Relaxed structures from a DFT study of interstitial F in amorphous In-Ga-Zn oxide (In:Ga:Zn = 5:1:6)

They can include metastable forms and reference structures, such as a clean host or a free molecule. Learned potentials proposed many of the starting structures, and made any amorphous part.

A periodic cell (FGa6In30O90Zn36, charge -1), relaxed in r2SCAN:
163
Lattice="12.7801 0 0 0 12.7801 0 0 0 12.7801" pbc="T T T"
Zn 1.551 2.972 0.022
O 2.226 10.232 0.111
Zn 11.835 1.424 0.17
Zn 1.878 5.985 0.173
Zn 8.152 6.969 0.19
Zn 9.766 3.961 0.335
O 12.117 9.95 0.301
O 7.285 0.018 0.468
O 5.553 9.558 0.608
O 4.25 12.766 0.602
In 11.654 6.294 0.753
Zn 4.41 8.047 0.843
O 10.769 12.635 0.957
O 5.363 2.821 1.12
In 8.913 1.025 1.182
O 0.219 2.503 1.245
Zn 6.862 4.029 1.287
In 5.719 11.587 1.337
F 0.925 12.631 1.257
O 8.519 3.001 1.716
O 0.742 5.562 1.682
O 8.039 7.889 1.825
In 8.631 9.832 1.786
O 10.794 4.658 1.976
O 1.272 8.561 2.244
Zn 2.469 10.1 2.161
O 11.207 7.561 2.368
In 12.126 9.426 2.387
Zn 1.081 1.231 2.687
Ga 4.963 2.021 2.706
Zn 12.607 4.003 2.658
O 4.37 7.628 2.738
O 4.257 10.647 2.699
O 6.662 5.251 2.758
O 10.292 10.393 2.841
O 7.071 10.735 2.857
Zn 10.758 12.304 3.041
O 3.122 1.524 3.055
O 5.669 0.357 3.152
Zn 7.806 6.709 3.239
O 9.061 0.498 3.261
O 1.938 11.632 3.332
In 9.362 3.925 3.392
In 1.506 6.687 3.371
In 5.609 9.188 3.395
O 2.935 5.166 3.451
O 12.396 0.236 3.695
In 4.898 5.791 3.669
In 3.785 12.345 3.894
Zn 7.355 12.459 3.887
O 0.775 2.857 3.98
Ga 11.019 6.703 3.968
O 4.987 3.208 4.113
O 9.341 5.917 4.208
In 2.805 3.302 4.349
O 12.444 5.57 4.263
O 12.377 10.101 4.372
O 6.714 7.692 4.502
O 7.942 3.046 4.639
Ga 0.672 11.583 4.623
O 10.789 3.017 4.719
Zn 12.425 1.588 5.13
Zn 10.548 9.813 5.076
O 1.833 7.555 5.237
In 9.269 1.602 5.307
O 11.114 7.926 5.325
O 5.08 9.778 5.365
O 8.671 10.207 5.355
In 6.344 3.71 5.736
O 5.022 5.343 5.707
Zn 3.295 8.953 5.714
O 7.593 0.18 5.815
Zn 0.401 8.873 5.822
O 1.835 10.279 5.826
O 10.377 12.61 5.813
O 3.9 12.479 5.949
In 12.037 4.466 6.033
Zn 8.803 6.092 6.064
In 7.196 8.922 6.055
O 0.504 12.628 6.16
O 2.977 2.658 6.252
Ga 8.875 11.696 6.357
O 12.391 2.546 6.878
Zn 5.1 11.164 6.875
O 1.12 4.812 7.032
O 7.527 5.01 6.966
O 10.497 5.52 7.087
O 8.676 7.77 7.111
O 11.292 9.998 7.137
Zn 11.719 11.896 7.131
In 4.269 1.373 7.214
Zn 5.315 6.302 7.224
O 3.779 7.679 7.177
In 2.107 11.741 7.297
O 9.12 2.214 7.412
In 1.946 6.66 7.358
In 10.864 7.786 7.447
O 5.996 2.545 7.517
O 0.299 7.985 7.649
O 6.347 9.788 7.709
In 1.571 2.834 7.762
In 7.46 1.008 8.071
Zn 11.009 2.015 8.142
O 2.483 0.797 8.249
O 3.626 10.513 8.191
O 8.601 11.797 8.156
O 5.621 12.699 8.156
In 8.959 4.245 8.285
Zn 4.781 8.816 8.439
O 11.353 0.228 8.709
O 5.904 6.967 8.865
Zn 7.786 7.525 8.852
Zn 12.546 9.545 8.903
O 0.841 11.193 8.97
O 3.452 3.041 9.133
Zn 7.339 10.686 9.082
O 10.556 3.359 9.536
O 2.663 6.33 9.524
Zn 5.515 3.046 9.602
O 12.445 5.783 9.627
O 8.779 5.98 9.649
O 10.934 8.311 9.558
O 0.66 2.257 9.695
Zn 9.835 12.283 9.651
Zn 0.182 0.124 9.778
O 7.598 3.469 9.854
Zn 4.872 12.411 9.949
O 8.01 9.071 9.99
O 8.409 0.783 10.063
Zn 2.627 1.486 10.118
In 2.698 10.205 10.055
Zn 3.021 4.503 10.267
Zn 0.986 6.992 10.323
O 4.473 8.984 10.414
In 12.458 3.908 10.506
In 10.651 6.349 10.489
O 1.093 8.978 10.525
O 6.348 11.31 10.645
O 3.086 12.15 10.637
Zn 9.166 2.464 10.67
O 5.052 4.763 10.658
In 4.505 6.878 10.657
O 5.511 1.403 10.753
In 7.11 5.265 10.858
O 10.644 11.088 10.909
In 9.766 9.23 11.155
Zn 7.088 0.23 11.372
O 1.588 4.474 11.626
In 6.491 9.368 11.555
O 0.02 0.057 11.712
O 6.524 7.178 11.722
O 2.705 1.712 12.046
O 11.207 4.841 11.981
O 10.027 7.379 12.241
O 0.396 7.27 12.331
O 10.038 2.108 12.372
Ga 0.877 9.062 12.424
Ga 11.584 11.599 12.407
Zn 4.689 1.687 12.495
O 3.458 6.906 12.499
O 8.389 9.936 12.555
In 2.376 12.382 12.596
O 8.041 4.983 12.719

A periodic cell (FGa6In30O90Zn36, charge -1), relaxed in HSE06:
163
Lattice="12.7801 0 0 0 12.7801 0 0 0 12.7801" pbc="T T T"
Zn 1.566 2.941 0.007
O 2.229 10.225 0.137
Zn 11.811 1.426 0.159
Zn 1.902 5.986 0.175
Zn 8.173 6.971 0.171
Zn 9.77 3.971 0.346
O 12.133 9.97 0.314
O 7.302 0.006 0.473
O 5.56 9.561 0.585
O 4.297 12.747 0.592
In 11.684 6.286 0.749
Zn 4.461 8.018 0.858
O 10.745 12.642 0.952
O 5.376 2.81 1.139
In 8.901 1.038 1.191
O 0.218 2.497 1.223
F 0.986 12.644 1.215
Zn 6.872 4.03 1.306
In 5.737 11.564 1.344
O 8.529 3.008 1.741
O 0.757 5.568 1.689
O 8.123 7.849 1.825
In 8.616 9.803 1.786
O 10.807 4.657 1.977
Zn 2.457 10.094 2.181
O 1.264 8.555 2.303
O 11.242 7.535 2.367
In 12.117 9.408 2.386
Zn 12.625 3.994 2.636
Zn 1.071 1.219 2.671
Ga 4.971 2.015 2.722
O 6.623 5.274 2.746
O 4.26 10.648 2.699
O 4.413 7.623 2.753
O 10.284 10.376 2.808
O 7.068 10.715 2.858
Zn 10.747 12.293 3.017
O 3.133 1.519 3.057
O 5.666 0.349 3.163
Zn 7.776 6.711 3.249
O 9.059 0.503 3.26
O 1.94 11.637 3.342
In 9.391 3.921 3.401
In 1.474 6.676 3.399
In 5.585 9.204 3.446
O 2.909 5.161 3.494
O 12.39 0.224 3.68
In 4.866 5.764 3.653
In 3.784 12.344 3.888
Zn 7.362 12.461 3.879
O 0.784 2.841 3.962
Ga 11.008 6.693 3.965
O 4.983 3.202 4.127
O 9.335 5.906 4.203
In 2.802 3.276 4.347
O 12.429 5.563 4.281
O 12.361 10.11 4.356
O 6.764 7.77 4.506
O 7.952 3.063 4.64
Ga 0.662 11.584 4.616
O 10.785 3.011 4.734
Zn 12.417 1.591 5.115
Zn 10.549 9.808 5.078
In 9.256 1.615 5.314
O 1.799 7.549 5.253
O 11.096 7.918 5.322
O 5.031 9.78 5.38
O 8.688 10.235 5.374
In 6.359 3.715 5.738
O 5.089 5.367 5.677
Zn 3.255 8.959 5.738
O 7.598 0.194 5.811
Zn 0.378 8.884 5.824
O 1.804 10.291 5.835
O 10.376 12.644 5.827
O 3.887 12.498 5.937
In 12.039 4.47 6.049
Zn 8.823 6.078 6.072
In 7.245 8.938 6.073
O 0.503 12.636 6.146
O 2.978 2.679 6.26
Ga 8.882 11.727 6.362
O 12.399 2.557 6.876
Zn 5.082 11.169 6.868
O 7.559 4.983 6.968
O 1.108 4.817 7.061
O 10.513 5.521 7.096
O 8.684 7.762 7.119
O 11.307 9.998 7.129
Zn 11.724 11.906 7.125
In 4.264 1.378 7.199
Zn 5.267 6.324 7.21
O 3.738 7.665 7.186
In 2.099 11.76 7.286
O 9.109 2.211 7.421
In 1.912 6.664 7.364
In 10.862 7.784 7.444
O 5.989 2.537 7.5
O 0.281 7.979 7.654
O 6.344 9.789 7.686
In 1.573 2.839 7.762
In 7.452 1.009 8.072
Zn 11.012 2.018 8.135
O 5.614 12.709 8.147
O 2.493 0.804 8.244
O 3.603 10.504 8.162
O 8.589 11.803 8.153
In 8.957 4.236 8.3
Zn 4.782 8.812 8.423
O 11.344 0.23 8.708
O 5.889 6.985 8.843
Zn 7.78 7.508 8.859
Zn 12.539 9.549 8.885
O 0.838 11.2 8.951
O 3.444 3.054 9.136
Zn 7.327 10.681 9.067
O 10.559 3.362 9.534
O 2.661 6.345 9.538
O 10.912 8.306 9.544
Zn 5.509 3.049 9.603
Zn 9.829 12.283 9.647
O 0.66 2.284 9.692
O 12.441 5.801 9.65
O 8.779 5.969 9.661
Zn 0.161 0.112 9.786
O 7.596 3.476 9.858
Zn 4.876 12.417 9.947
O 7.999 9.071 9.981
In 2.695 10.198 10.017
O 8.399 0.783 10.057
Zn 2.623 1.506 10.115
Zn 3.022 4.521 10.268
Zn 0.991 7.006 10.342
O 4.46 8.981 10.396
In 12.462 3.928 10.498
In 10.646 6.352 10.487
O 1.09 9.003 10.525
O 5.066 4.78 10.642
O 6.347 11.303 10.637
O 3.086 12.12 10.629
Zn 9.167 2.458 10.663
In 4.515 6.886 10.653
O 5.512 1.401 10.755
In 7.113 5.255 10.87
O 10.607 11.076 10.923
In 9.746 9.22 11.14
Zn 7.088 0.214 11.374
In 6.491 9.369 11.544
O 1.589 4.463 11.636
O 12.729 0.073 11.703
O 6.539 7.18 11.699
O 2.721 1.677 12.044
O 11.219 4.852 11.98
O 10.052 7.386 12.221
O 0.428 7.289 12.349
O 10.009 2.122 12.384
Ga 0.874 9.088 12.415
Ga 11.554 11.598 12.41
Zn 4.706 1.684 12.506
O 3.509 6.874 12.509
O 8.38 9.892 12.559
In 2.449 12.346 12.596
O 8.04 4.979 12.716
